Relaxed point defects in HfTl2O3 (Pnma)

Each is one defect in a periodic cell, named by the atoms that it adds and removes. Nearby atoms may have rearranged, and its site needn't be the most stable one. Unless it was free, the lattice is the bulk crystal's, which may come from another functional.

Hf in place of one O atom (Hf13O35Tl24, charge +6), relaxed in r2SCAN:
72
Lattice="0 0 -10.0982 0 -11.8322 0 -13.1442 0 0" pbc="T T T"
O -0.727 -11.017 -10.094
O -12.252 -4.871 -9.949
Hf -11.734 -2.949 -9.827
O -12.434 -8.876 -9.739
Hf -11.832 -6.896 -9.704
Hf -11.964 -10.799 -9.555
O -2.662 -8.843 -9.111
O -2.53 -4.808 -9.102
O -2.913 -1.039 -9.017
Tl -5.064 -4.894 -8.758
Tl -5.145 -8.797 -8.73
Tl -5.323 -0.967 -8.63
O -11.072 -2.701 -8.064
O -11.153 -6.882 -7.907
O -11.505 -11.035 -7.759
Tl -8.819 -10.773 -7.71
Tl -8.688 -6.86 -7.628
Tl -8.571 -2.997 -7.637
Tl -2.108 -6.853 -7.459
Tl -2.215 -10.786 -7.371
Tl -2.188 -2.936 -7.363
O -4.59 -10.774 -7.208
O -4.494 -6.84 -7.195
O -4.576 -2.966 -7.174
Tl -11.72 -4.911 -6.373
Tl -11.523 -1.126 -6.422
Tl -11.671 -8.729 -6.154
O -9.148 -0.881 -6.072
O -9.194 -9.022 -6.044
O -9.273 -4.802 -5.98
O -5.922 -0.938 -5.467
Hf -5.263 -10.801 -5.405
O -5.863 -8.846 -5.367
Hf -5.279 -6.86 -5.429
Hf -5.306 -2.923 -5.396
O -5.867 -4.882 -5.317
O -7.358 -6.874 -4.841
Hf -7.855 -8.842 -4.669
Hf -7.875 -4.9 -4.656
Hf -7.851 -0.919 -4.657
O -7.225 -10.813 -4.468
O -7.312 -2.889 -4.543
O -3.857 -10.816 -4.064
O -3.936 -6.886 -4.011
O -3.94 -2.9 -4.005
Tl -12.667 -1.045 -3.775
Tl -1.468 -6.862 -3.725
Tl -1.667 -10.906 -3.595
Tl -1.734 -2.892 -3.627
O -8.494 -8.744 -2.797
Tl -10.892 -5.422 -2.782
O -8.519 -5.018 -2.806
O -8.74 -0.833 -2.812
Tl -4.409 -8.786 -2.459
Tl -4.702 -0.991 -2.468
Tl -4.463 -4.978 -2.396
O -2.002 -9.103 -2.141
O -2.026 -4.652 -2.133
Hf -10.413 -1.205 -1.958
O -2.417 -0.969 -2.021
Tl -10.232 -9.381 -1.639
Tl -7.07 -10.631 -1.487
Tl -7.483 -3.302 -1.407
O -10.444 -2.986 -1.317
Tl -7.778 -6.838 -1.24
O -10.404 -7.199 -0.899
Hf -1.219 -4.841 -0.363
Hf -1.31 -8.847 -0.324
O -0.74 -6.855 -0.33
Hf -1.634 -0.985 -0.277
O -11.409 -0.754 -0.301
O -0.559 -2.704 -0.124

Hf in place of one O atom (Hf13O35Tl24, charge -2), loosely relaxed in r2SCAN:
72
Lattice="0 0 -10.0982 0 -11.8322 0 -13.1442 0 0" pbc="T T T"
O -12.259 -4.861 -10.058
O -0.707 -2.865 -10.09
Hf -11.755 -10.768 -9.868
O -12.267 -8.82 -9.937
Hf -11.776 -2.92 -9.839
Hf -11.716 -6.845 -9.748
O -2.621 -0.91 -9.011
O -2.489 -8.849 -8.75
O -2.461 -4.885 -8.721
Tl -4.962 -8.843 -8.574
Tl -5.022 -0.975 -8.635
Tl -4.917 -4.927 -8.549
O -10.613 -10.65 -8.361
O -11.036 -2.964 -8.088
O -11.04 -6.773 -7.947
Tl -8.633 -2.914 -7.777
Tl -8.358 -10.845 -7.701
Tl -8.647 -6.897 -7.732
Tl -2.015 -10.873 -7.252
Tl -1.962 -2.834 -7.26
O -4.438 -10.83 -7.084
Tl -1.932 -6.87 -7.141
O -4.394 -2.942 -7.076
O -4.36 -6.894 -7.01
Tl -12.262 -0.763 -7.006
Tl -11.589 -9.029 -6.496
Tl -11.639 -4.792 -6.404
O -9.003 -1.075 -6.251
O -9.149 -8.841 -6.162
O -9.195 -4.868 -6.077
O -5.846 -4.925 -5.375
O -5.875 -0.994 -5.403
Hf -5.301 -10.846 -5.341
O -5.858 -8.873 -5.329
Hf -5.265 -6.906 -5.292
Hf -5.246 -2.951 -5.327
O -7.343 -10.861 -4.674
Hf -7.932 -8.879 -4.678
O -7.319 -6.901 -4.671
Hf -7.878 -4.923 -4.689
Hf -7.886 -1.003 -4.731
O -7.26 -2.959 -4.558
Tl -1.387 -3.387 -3.965
Tl -12.374 -1.01 -4.046
O -4.028 -10.86 -3.906
O -3.949 -2.923 -3.924
O -4.006 -6.9 -3.841
Tl -1.545 -10.717 -3.585
Tl -1.502 -6.887 -3.442
Tl -11.354 -9.52 -2.969
O -8.869 -8.896 -2.999
O -8.837 -1.055 -2.98
O -8.68 -4.956 -2.918
Tl -11.02 -5.425 -2.803
Tl -4.595 -8.903 -2.253
Tl -4.52 -4.89 -2.306
Tl -4.491 -1.002 -2.307
O -2.178 -0.862 -1.979
Hf -10.467 -1.008 -1.939
O -2.228 -8.791 -1.809
O -2.219 -4.937 -1.793
Tl -7.962 -7.092 -1.399
Tl -7.752 -3.237 -1.443
O -10.289 -2.768 -1.051
Tl -8.626 -10.365 -0.899
O -10.269 -6.766 -0.891
O -12.094 -0.914 -0.447
Hf -1.283 -0.908 -0.304
O -0.7 -10.799 -0.069
Hf -1.271 -8.815 -0.139
Hf -1.268 -4.873 -0.137
O -0.706 -6.84 -0.02

Hf in place of one O atom (Hf13O35Tl24, charge +3, atomic moments summing to 0.5 μB), loosely relaxed in r2SCAN:
72
Lattice="0 0 -10.0982 0 -11.8322 0 -13.1442 0 0" pbc="T T T"
O -0.71 -10.877 -10.059
O -12.266 -8.883 -9.911
Hf -11.734 -6.898 -9.862
Hf -11.753 -2.976 -9.839
Hf -11.825 -10.808 -9.731
O -2.757 -1.005 -9.201
O -2.501 -4.894 -8.871
O -2.504 -8.852 -8.766
Tl -4.993 -8.834 -8.604
Tl -4.993 -4.923 -8.609
Tl -5.159 -0.998 -8.622
O -10.92 -6.84 -8.109
O -11.08 -2.895 -8.068
O -11.109 -10.999 -7.995
Tl -8.559 -10.762 -7.756
Tl -8.554 -3.097 -7.785
Tl -8.538 -6.877 -7.648
Tl -2.072 -2.854 -7.377
Tl -2.086 -10.964 -7.35
Tl -2.022 -6.852 -7.214
O -4.466 -10.855 -7.105
O -4.422 -6.865 -7.07
O -4.448 -2.948 -7.064
Tl -11.652 -4.976 -6.479
Tl -11.414 -1.084 -6.479
Tl -11.628 -8.784 -6.439
O -8.98 -1.055 -6.309
O -9.207 -8.879 -6.084
O -9.218 -4.858 -6.016
Hf -5.294 -10.833 -5.356
O -5.881 -8.864 -5.37
Hf -5.274 -6.89 -5.332
O -5.881 -4.909 -5.35
Hf -5.254 -2.959 -5.306
O -5.869 -0.993 -5.349
Hf -7.877 -0.986 -4.75
O -7.338 -10.857 -4.7
Hf -7.891 -8.868 -4.681
O -7.326 -6.896 -4.653
Hf -7.877 -4.921 -4.642
O -7.287 -2.932 -4.48
O -4.027 -10.789 -3.9
O -3.97 -6.887 -3.907
O -3.935 -3.001 -3.9
Tl -1.745 -10.3 -3.794
Tl -1.639 -3.188 -3.657
Tl -12.874 -0.8 -3.747
Tl -1.536 -6.889 -3.478
O -8.978 -0.829 -3.06
O -8.638 -8.917 -2.863
Tl -11.021 -5.158 -2.844
O -8.625 -4.979 -2.827
Tl -10.966 -9.153 -2.591
Tl -4.553 -4.987 -2.284
Tl -4.409 -0.928 -2.298
Tl -4.649 -8.807 -2.246
O -1.966 -0.966 -2.149
O -2.152 -4.861 -1.937
O -2.237 -8.861 -1.827
Hf -10.431 -0.965 -1.804
Tl -7.584 -3.233 -1.483
Tl -8.027 -6.943 -1.351
Tl -7.873 -10.623 -1.285
O -10.517 -7.041 -1.261
O -10.221 -2.717 -1.031
O -12.069 -0.928 -0.373
Hf -1.321 -0.973 -0.346
Hf -1.257 -4.903 -0.218
Hf -1.296 -8.854 -0.141
O -0.694 -6.881 -0.101
O -12.208 -4.899 -0.025
O -0.659 -2.891 -0.018

Hf in place of one O atom (Hf13O35Tl24, charge +1, atomic moments summing to 0.4 μB), loosely relaxed in r2SCAN:
72
Lattice="0 0 -10.0982 0 -11.8322 0 -13.1442 0 0" pbc="T T T"
O -12.27 -8.88 -9.984
O -12.242 -4.891 -10.024
Hf -11.816 -10.82 -9.836
Hf -11.739 -6.893 -9.752
Hf -11.788 -2.945 -9.825
O -2.724 -0.981 -9.091
O -2.604 -8.849 -8.973
O -2.59 -4.907 -8.987
Tl -5.109 -8.824 -8.687
Tl -5.083 -4.938 -8.667
Tl -5.169 -0.986 -8.712
O -10.978 -10.834 -8.135
O -11.089 -2.945 -8.048
O -11.048 -6.889 -7.944
Tl -8.664 -6.892 -7.558
Tl -8.647 -10.963 -7.496
Tl -8.737 -2.844 -7.487
Tl -2.202 -10.817 -7.388
Tl -2.078 -6.88 -7.365
Tl -2.178 -2.94 -7.386
O -4.579 -10.842 -7.186
O -4.549 -2.95 -7.154
Tl -12.573 -0.937 -7.244
O -4.471 -6.866 -7.123
Tl -11.637 -8.957 -6.363
Tl -11.691 -4.876 -6.394
O -9.192 -8.923 -5.978
O -9.235 -4.848 -5.912
O -9.202 -1.007 -5.75
Hf -5.291 -10.84 -5.375
Hf -5.28 -6.886 -5.357
O -5.885 -4.908 -5.364
O -5.91 -0.987 -5.364
O -5.864 -8.865 -5.349
Hf -5.274 -2.947 -5.348
Hf -7.868 -8.873 -4.582
O -7.302 -6.894 -4.617
Hf -7.859 -4.916 -4.573
Tl -11.496 -0.796 -4.556
O -7.26 -10.84 -4.514
Hf -7.814 -0.973 -4.45
O -7.233 -2.947 -4.382
O -3.91 -10.854 -4.039
O -3.946 -6.872 -3.969
O -3.878 -2.939 -4.034
Tl -1.463 -10.82 -3.618
Tl -1.469 -6.908 -3.61
Tl -1.423 -2.93 -3.629
O -8.665 -8.861 -2.803
O -8.592 -4.994 -2.761
Tl -11.058 -9.097 -2.688
Tl -10.982 -5.238 -2.735
O -8.587 -0.904 -2.587
Tl -4.493 -8.885 -2.373
Tl -4.426 -4.909 -2.381
Tl -4.477 -0.966 -2.398
O -2.107 -0.969 -2.052
O -2.086 -8.863 -2.017
O -2.05 -4.904 -2.033
Hf -10.41 -1.026 -1.881
Tl -7.95 -6.956 -1.275
Tl -7.642 -3.287 -1.272
Tl -8.191 -10.483 -0.973
O -10.359 -6.918 -0.977
O -10.261 -2.782 -1.012
O -12.081 -0.927 -0.589
Hf -1.278 -8.85 -0.264
Hf -1.257 -4.911 -0.274
Hf -1.321 -0.965 -0.298
O -0.725 -10.85 -0.09
O -0.694 -6.881 -0.127
O -0.693 -2.905 -0.096

Hf in place of one O atom (Hf13O35Tl24, charge +5, atomic moments summing to 0.5 μB), relaxed in r2SCAN:
72
Lattice="0 0 -10.0982 0 -11.8322 0 -13.1442 0 0" pbc="T T T"
O -12.198 -4.876 -10.065
O -0.788 -10.893 -9.988
O -12.353 -8.88 -9.811
Hf -11.78 -6.895 -9.826
Hf -11.762 -2.939 -9.809
Hf -11.968 -10.803 -9.573
O -2.554 -4.883 -9.098
O -2.664 -8.764 -9.05
O -2.745 -1.052 -8.998
Tl -5.136 -8.794 -8.688
Tl -5.061 -4.913 -8.715
Tl -5.189 -1.003 -8.642
O -11.011 -6.869 -8.058
O -11.159 -2.739 -8.026
O -11.407 -11.041 -7.802
Tl -8.729 -10.77 -7.75
Tl -8.6 -3.03 -7.705
Tl -8.598 -6.862 -7.636
Tl -2.184 -10.783 -7.353
Tl -2.095 -6.84 -7.419
Tl -2.134 -2.983 -7.371
O -4.566 -10.809 -7.189
O -4.481 -6.844 -7.141
O -4.526 -2.981 -7.123
Tl -11.685 -4.97 -6.446
Tl -11.493 -1.095 -6.396
Tl -11.633 -8.704 -6.273
O -9.098 -0.953 -6.189
O -9.188 -8.972 -6.059
O -9.238 -4.831 -5.993
Hf -5.262 -10.829 -5.391
O -5.854 -8.864 -5.358
Hf -5.267 -6.877 -5.375
Hf -5.273 -2.937 -5.35
O -5.903 -0.969 -5.431
O -5.854 -4.897 -5.28
Hf -7.851 -8.864 -4.675
O -7.335 -6.89 -4.748
Hf -7.878 -0.953 -4.707
O -7.258 -10.845 -4.558
Hf -7.871 -4.912 -4.639
O -7.304 -2.908 -4.524
O -3.879 -10.83 -4.027
O -3.929 -6.912 -3.962
O -3.912 -2.901 -3.96
Tl -1.475 -6.91 -3.681
Tl -12.555 -1.058 -3.672
Tl -1.64 -10.867 -3.585
Tl -1.69 -2.9 -3.596
O -8.899 -0.808 -2.951
O -8.52 -8.866 -2.813
Tl -10.968 -5.217 -2.805
O -8.582 -4.998 -2.81
Tl -4.456 -8.825 -2.394
Tl -4.461 -4.986 -2.353
Tl -4.622 -0.948 -2.379
Tl -10.639 -9.344 -2.162
O -2.046 -9.059 -2.075
O -2.027 -4.724 -2.135
O -2.28 -0.952 -1.975
Hf -10.361 -0.935 -1.719
Tl -7.327 -10.618 -1.435
Tl -7.533 -3.273 -1.426
Tl -7.944 -6.912 -1.288
O -10.512 -7.173 -1.182
O -10.209 -2.693 -0.995
Hf -1.229 -4.867 -0.36
Hf -1.317 -8.839 -0.278
O -0.697 -6.865 -0.299
Hf -1.444 -0.975 -0.255
O -11.985 -0.844 -0.345
O -0.627 -2.839 -0.089

Hf in place of one O atom (Hf13O35Tl24, charge -1, atomic moments summing to 0.3 μB), loosely relaxed in r2SCAN:
72
Lattice="0 0 -10.0982 0 -11.8322 0 -13.1442 0 0" pbc="T T T"
O -12.261 -4.864 -9.964
Hf -11.771 -10.789 -9.933
O -12.276 -8.839 -9.94
Hf -11.775 -2.913 -9.848
Hf -11.713 -6.864 -9.718
O -2.663 -0.947 -9.033
O -2.562 -8.853 -8.92
O -2.517 -4.881 -8.844
Tl -5.105 -0.982 -8.654
Tl -5.065 -8.834 -8.611
Tl -5.008 -4.941 -8.592
O -10.905 -10.85 -8.245
O -11.017 -2.911 -8.094
O -11.055 -6.847 -7.909
Tl -8.659 -6.962 -7.722
Tl -8.592 -10.976 -7.608
Tl -8.679 -2.806 -7.6
Tl -2.117 -10.825 -7.351
Tl -1.994 -6.901 -7.279
Tl -2.097 -2.895 -7.29
Tl -12.493 -0.919 -7.244
O -4.511 -10.847 -7.109
O -4.488 -2.948 -7.101
O -4.406 -6.891 -7.05
Tl -11.644 -9.057 -6.384
Tl -11.635 -4.829 -6.406
O -9.16 -8.948 -6.124
O -9.198 -4.834 -6.086
O -9.189 -1.017 -5.854
O -5.857 -4.926 -5.353
Hf -5.282 -10.851 -5.322
O -5.846 -8.882 -5.308
Hf -5.28 -6.906 -5.315
Hf -5.265 -2.961 -5.314
O -5.877 -0.997 -5.333
Hf -7.915 -8.893 -4.657
O -7.34 -6.91 -4.733
Hf -7.895 -4.931 -4.683
O -7.286 -10.855 -4.571
O -7.254 -2.971 -4.487
Hf -7.841 -0.993 -4.522
Tl -11.515 -0.57 -4.53
O -3.913 -2.947 -3.954
O -3.943 -10.866 -3.941
O -4.01 -6.892 -3.866
Tl -1.471 -10.822 -3.562
Tl -1.403 -2.962 -3.56
Tl -1.485 -6.874 -3.534
Tl -11.242 -9.189 -2.936
O -8.794 -8.839 -2.94
O -8.705 -5.017 -2.92
Tl -11.049 -5.512 -2.795
O -8.587 -1.035 -2.677
Tl -4.513 -8.895 -2.286
Tl -4.484 -4.912 -2.312
Tl -4.497 -0.991 -2.325
O -2.09 -8.833 -1.979
O -2.119 -0.959 -2.01
O -2.115 -4.907 -1.924
Hf -10.388 -1.014 -1.929
Tl -7.916 -7.041 -1.355
Tl -7.785 -3.383 -1.339
O -10.273 -2.777 -1.041
Tl -8.676 -10.242 -0.808
O -10.244 -6.791 -0.83
O -12.107 -0.919 -0.643
Hf -1.281 -0.941 -0.279
Hf -1.254 -8.822 -0.234
Hf -1.252 -4.891 -0.199
O -0.7 -10.82 -0.121
O -0.697 -6.854 -0.095
O -0.696 -2.889 -0.098

Hf in place of one Tl atom (Hf13O36Tl23, charge +3), loosely relaxed in r2SCAN:
72
Lattice="0 0 -10.0982 0 -11.8322 0 -13.1442 0 0" pbc="T T T"
Hf -11.786 -10.846 -9.813
O -12.346 -4.93 -9.777
Hf -11.813 -6.914 -9.729
Hf -11.813 -2.946 -9.729
O -12.395 -8.905 -9.587
O -12.394 -0.955 -9.585
O -2.634 -8.906 -9.079
O -2.631 -0.96 -9.075
O -2.591 -4.931 -9.021
Tl -5.041 -8.873 -8.691
Tl -5.039 -0.987 -8.69
Tl -5.042 -4.929 -8.624
O -10.54 -10.84 -8.207
O -11.095 -6.873 -7.899
O -11.095 -2.988 -7.899
Tl -8.72 -6.897 -7.783
Tl -8.717 -2.974 -7.788
Tl -2.002 -10.845 -7.486
Tl -2.082 -6.905 -7.441
Tl -2.079 -2.957 -7.44
O -4.347 -10.842 -7.109
O -4.446 -6.947 -7.039
O -4.442 -2.911 -7.038
Hf -9.188 -10.847 -6.826
Tl -12.163 -8.619 -6.548
Tl -12.163 -1.243 -6.55
Tl -11.689 -4.93 -6.388
O -9.166 -4.933 -6.338
O -9.509 -9.226 -5.837
O -9.504 -0.643 -5.848
O -7.43 -10.846 -5.62
Hf -5.148 -10.845 -5.376
Hf -5.265 -6.907 -5.293
Hf -5.264 -2.954 -5.293
O -5.87 -4.93 -5.194
O -5.802 -8.921 -5.024
O -7.468 -6.949 -4.99
O -7.467 -2.914 -4.996
O -5.801 -0.94 -5.027
Hf -7.94 -4.931 -4.828
Hf -7.839 -8.882 -4.698
Hf -7.839 -0.982 -4.702
O -3.841 -10.844 -3.983
O -3.965 -6.873 -3.897
O -3.968 -2.987 -3.895
Tl -1.414 -10.848 -3.627
Tl -1.497 -6.886 -3.636
Tl -1.499 -2.976 -3.634
O -8.721 -4.926 -3.063
O -8.383 -9.072 -2.901
O -8.39 -0.797 -2.907
Tl -10.96 -8.823 -2.741
Tl -10.963 -1.04 -2.74
Tl -11.103 -4.929 -2.585
Tl -4.431 -8.914 -2.311
Tl -4.468 -4.932 -2.269
Tl -4.434 -0.945 -2.311
O -2.038 -8.861 -2.118
O -2.071 -4.933 -2.085
O -2.043 -1.002 -2.115
Tl -7.995 -6.841 -1.404
Tl -7.996 -3.017 -1.405
O -10.647 -10.847 -1.24
Tl -8.122 -10.853 -1.107
O -10.443 -6.979 -0.98
O -10.443 -2.878 -0.979
O -0.626 -10.847 -0.426
Hf -1.274 -8.883 -0.341
O -0.666 -6.918 -0.327
Hf -1.261 -4.931 -0.33
O -0.665 -2.944 -0.33
Hf -1.274 -0.979 -0.34

Hf in place of one Tl atom (Hf13O36Tl23, charge +2, atomic moments summing to 0.5 μB), loosely relaxed in r2SCAN:
72
Lattice="0 0 -10.0982 0 -11.8322 0 -13.1442 0 0" pbc="T T T"
Hf -11.806 -10.847 -9.78
O -12.365 -4.931 -9.768
Hf -11.82 -6.91 -9.728
Hf -11.821 -2.951 -9.727
O -12.404 -8.899 -9.594
O -12.405 -0.962 -9.59
O -2.615 -8.909 -9.074
O -2.613 -0.959 -9.071
O -2.586 -4.933 -9.029
Tl -5.066 -8.875 -8.71
Tl -5.065 -0.986 -8.71
Tl -5.041 -4.93 -8.646
O -10.728 -10.841 -8.054
O -11.066 -6.873 -7.92
O -11.067 -2.99 -7.918
Tl -8.672 -6.862 -7.786
Tl -8.673 -3.004 -7.785
Tl -2.049 -10.847 -7.468
Tl -2.066 -6.918 -7.446
Tl -2.064 -2.949 -7.445
O -4.405 -10.844 -7.131
O -4.434 -6.938 -7.081
O -4.433 -2.919 -7.081
Hf -9.247 -10.845 -6.801
Tl -12.044 -8.624 -6.494
Tl -12.043 -1.235 -6.495
Tl -11.667 -4.931 -6.398
O -9.199 -4.934 -6.226
O -9.355 -9.037 -6.008
O -9.357 -0.821 -6.008
Hf -5.213 -10.846 -5.392
O -7.491 -10.846 -5.304
Hf -5.245 -6.901 -5.326
Hf -5.245 -2.958 -5.326
O -5.833 -4.93 -5.234
O -5.808 -8.9 -5.094
O -5.808 -0.96 -5.093
O -7.396 -6.919 -4.946
O -7.397 -2.941 -4.95
Hf -7.915 -4.931 -4.788
Hf -7.85 -8.86 -4.69
Hf -7.851 -1.002 -4.691
O -3.89 -10.844 -4.009
O -3.949 -6.887 -3.92
O -3.949 -2.972 -3.919
Tl -1.443 -10.85 -3.645
Tl -1.486 -6.895 -3.635
Tl -1.486 -2.968 -3.634
O -8.703 -4.931 -3.015
O -8.502 -8.961 -2.897
O -8.502 -0.905 -2.897
Tl -10.988 -8.837 -2.704
Tl -10.987 -1.026 -2.706
Tl -11.088 -4.93 -2.596
Tl -4.453 -8.904 -2.341
Tl -4.471 -4.93 -2.31
Tl -4.454 -0.956 -2.341
O -2.064 -8.875 -2.12
O -2.079 -4.933 -2.099
O -2.066 -0.99 -2.118
Tl -8.005 -6.852 -1.388
Tl -8.005 -3.008 -1.387
O -10.604 -10.847 -1.152
Tl -8.071 -10.847 -1.147
O -10.468 -6.963 -0.997
O -10.467 -2.893 -0.995
O -0.629 -10.848 -0.426
Hf -1.275 -8.885 -0.349
O -0.676 -6.918 -0.343
Hf -1.266 -4.931 -0.34
O -0.675 -2.945 -0.345
Hf -1.275 -0.979 -0.347

Tl in place of one O atom (Hf12O35Tl25, charge +1), loosely relaxed in r2SCAN:
72
Lattice="0 0 -10.0982 0 -11.8322 0 -13.1442 0 0" pbc="T T T"
Hf -11.902 -10.846 -9.878
O -12.409 -8.891 -9.929
Hf -11.856 -2.962 -9.85
O -12.407 -0.969 -9.935
Hf -11.86 -6.898 -9.836
O -12.434 -4.929 -9.808
O -2.63 -8.834 -8.93
O -2.632 -4.928 -8.949
O -2.632 -1.037 -8.939
Tl -5.096 -4.926 -8.613
Tl -5.042 -8.769 -8.492
Tl -5.045 -1.102 -8.499
O -11.034 -10.847 -8.186
O -10.992 -6.932 -8.095
O -10.972 -2.92 -8.117
Tl -8.621 -10.846 -7.758
Tl -8.612 -6.878 -7.751
Tl -8.597 -2.989 -7.749
Tl -2.073 -10.854 -7.36
Tl -2.044 -6.866 -7.343
Tl -2.04 -2.992 -7.342
O -4.482 -10.855 -7.128
O -4.426 -6.856 -7.051
O -4.421 -2.997 -7.041
Tl -11.642 -8.857 -6.563
Tl -11.671 -4.92 -6.58
Tl -11.633 -1.011 -6.572
O -9.184 -8.877 -6.198
O -9.176 -0.99 -6.204
O -9.234 -4.937 -6.122
Hf -5.318 -10.846 -5.37
O -5.896 -8.868 -5.372
O -5.893 -0.994 -5.354
Hf -5.321 -6.893 -5.323
O -5.922 -4.931 -5.35
Hf -5.319 -2.969 -5.315
O -7.364 -10.847 -4.75
Hf -7.958 -8.888 -4.722
Hf -7.953 -4.933 -4.69
Hf -7.958 -0.975 -4.72
O -7.368 -6.915 -4.632
O -7.373 -2.949 -4.633
O -4.013 -10.84 -3.952
O -4.011 -6.885 -3.919
O -4.012 -2.982 -3.909
Tl -1.552 -10.845 -3.606
Tl -1.549 -6.875 -3.57
Tl -1.549 -2.999 -3.571
O -8.929 -8.957 -3.019
O -8.933 -0.901 -3.022
Tl -11.306 -8.742 -2.851
O -8.794 -4.934 -2.935
Tl -11.312 -1.097 -2.857
Tl -11.175 -4.938 -2.788
Tl -4.534 -8.825 -2.435
Tl -4.531 -1.03 -2.437
Tl -4.593 -4.938 -2.288
O -2.199 -0.981 -2.054
O -2.204 -8.879 -2.047
O -2.209 -4.938 -2.036
Tl -8.168 -6.937 -1.485
Tl -8.179 -2.921 -1.492
Tl -9.113 -10.843 -1.413
O -10.63 -6.892 -1.209
O -10.641 -2.968 -1.236
Tl -6.156 -10.85 -0.6
Hf -1.379 -8.861 -0.289
O -0.783 -6.905 -0.276
Hf -1.36 -4.931 -0.286
O -0.78 -2.957 -0.289
Hf -1.377 -1.001 -0.296
O -0.814 -10.847 -0.19

Tl in place of one O atom (Hf12O35Tl25, charge +3), loosely relaxed in r2SCAN:
72
Lattice="0 0 -10.0982 0 -11.8322 0 -13.1442 0 0" pbc="T T T"
Hf -11.8 -6.906 -10.001
O -12.34 -4.931 -10.007
Hf -11.801 -2.956 -9.998
O -0.794 -10.849 -9.855
Hf -11.921 -10.849 -9.847
O -2.587 -8.812 -8.795
O -2.572 -4.935 -8.789
O -2.598 -1.053 -8.804
Tl -4.918 -8.834 -8.476
Tl -5.037 -4.935 -8.548
Tl -4.93 -1.019 -8.49
O -10.963 -7.016 -8.272
O -10.961 -2.845 -8.271
O -11.213 -10.847 -8.112
Tl -8.575 -6.905 -7.84
Tl -8.57 -2.968 -7.842
Tl -8.714 -10.847 -7.706
Tl -1.989 -10.854 -7.193
Tl -2.007 -6.865 -7.198
Tl -2.021 -2.995 -7.202
O -4.43 -10.846 -7.043
O -4.456 -7.016 -7.025
O -4.472 -2.845 -7.039
Tl -11.642 -4.932 -6.745
Tl -11.691 -8.755 -6.601
Tl -11.681 -1.109 -6.598
O -9.222 -4.939 -6.256
O -9.223 -0.972 -6.253
O -9.233 -8.891 -6.241
Hf -5.281 -10.846 -5.303
Hf -5.312 -6.914 -5.269
O -5.871 -4.932 -5.337
Hf -5.313 -2.948 -5.277
O -5.87 -8.883 -5.227
O -5.866 -0.978 -5.217
O -7.407 -10.847 -4.949
Hf -7.963 -8.897 -4.787
Hf -7.943 -4.933 -4.814
O -7.399 -2.943 -4.758
Hf -7.961 -0.967 -4.791
O -7.397 -6.921 -4.74
O -3.984 -10.84 -3.868
O -4.056 -6.921 -3.803
O -4.047 -2.945 -3.819
Tl -1.581 -10.846 -3.501
Tl -1.625 -2.994 -3.455
Tl -1.629 -6.868 -3.45
O -8.893 -9.067 -3.063
Tl -11.347 -8.409 -3.095
Tl -11.356 -1.452 -3.092
O -8.894 -0.802 -3.069
Tl -11.126 -4.929 -2.959
O -8.744 -4.927 -3.043
Tl -4.6 -8.89 -2.304
Tl -4.601 -0.974 -2.31
Tl -4.636 -4.925 -2.206
O -2.231 -8.951 -1.881
O -2.231 -4.93 -1.877
O -2.227 -0.915 -1.886
Tl -9.431 -10.852 -1.733
Tl -8.105 -6.881 -1.574
Tl -8.109 -2.97 -1.572
O -10.575 -6.822 -1.403
O -10.579 -3.038 -1.404
O -12.277 -8.935 -0.275
O -12.279 -0.929 -0.276
Tl -6.548 -10.818 -0.175
Hf -1.355 -8.869 -0.182
Hf -1.335 -4.932 -0.163
Hf -1.357 -0.995 -0.184
O -0.764 -6.927 -0.089
O -0.765 -2.937 -0.081

Tl in place of one O atom (Hf12O35Tl25, charge -1), loosely relaxed in r2SCAN:
72
Lattice="0 0 -10.0982 0 -11.8322 0 -13.1442 0 0" pbc="T T T"
Hf -11.728 -2.967 -10.043
O -12.341 -4.922 -9.864
Hf -11.834 -10.876 -9.823
Hf -11.778 -6.915 -9.781
O -12.346 -8.915 -9.712
O -12.36 -1.013 -9.744
O -2.475 -4.916 -8.894
O -2.497 -1.05 -8.876
O -2.5 -8.907 -8.825
Tl -4.987 -8.928 -8.59
Tl -4.945 -4.947 -8.593
O -10.466 -2.977 -8.573
Tl -4.975 -1.024 -8.571
O -10.864 -6.747 -8.09
Tl -8.863 -10.925 -7.876
Tl -8.215 -2.994 -7.94
Tl -8.538 -6.959 -7.831
Tl -1.951 -10.907 -7.25
Tl -1.968 -6.897 -7.242
Tl -1.933 -2.997 -7.246
O -4.333 -10.878 -7.06
O -4.382 -6.942 -7.082
O -4.341 -3.003 -7.045
Tl -11.455 -4.542 -6.772
Tl -11.541 -1.355 -6.722
Tl -11.723 -10.189 -6.454
O -9.027 -4.862 -6.349
O -9.08 -1.163 -6.34
O -9.319 -8.925 -6.171
Tl -11.509 -7.389 -5.64
Hf -5.281 -10.877 -5.359
O -5.891 -8.917 -5.428
Hf -5.291 -6.955 -5.363
O -5.836 -4.971 -5.367
O -5.836 -1.028 -5.4
Hf -5.243 -2.998 -5.319
O -7.346 -10.894 -4.784
Hf -7.958 -8.928 -4.804
O -7.359 -6.946 -4.781
Hf -7.902 -4.955 -4.801
Hf -7.903 -1.042 -4.83
O -7.274 -2.996 -4.628
O -4.054 -10.857 -3.882
O -4.04 -6.979 -3.903
O -3.992 -2.988 -3.864
Tl -1.565 -10.849 -3.487
Tl -1.588 -6.98 -3.504
Tl -1.523 -2.98 -3.473
O -8.885 -4.991 -3.12
O -8.85 -0.974 -3.133
O -8.76 -8.939 -3.036
Tl -11.238 -0.822 -3.01
Tl -11.28 -5.111 -2.917
Tl -11.177 -8.954 -2.707
Tl -4.619 -8.912 -2.278
Tl -4.59 -4.988 -2.311
Tl -4.612 -1.007 -2.29
O -2.207 -5.018 -1.992
O -2.243 -0.981 -1.961
O -2.236 -8.883 -1.908
Tl -8.092 -10.925 -1.556
Tl -8.149 -6.914 -1.568
Tl -8.303 -2.982 -1.639
O -10.765 -2.912 -1.585
O -10.569 -6.975 -1.169
O -10.53 -10.883 -1.077
O -0.7 -2.97 -0.42
O -0.696 -10.872 -0.297
Hf -1.268 -4.947 -0.285
Hf -1.296 -1.022 -0.262
Hf -1.289 -8.888 -0.209
O -0.701 -6.928 -0.229
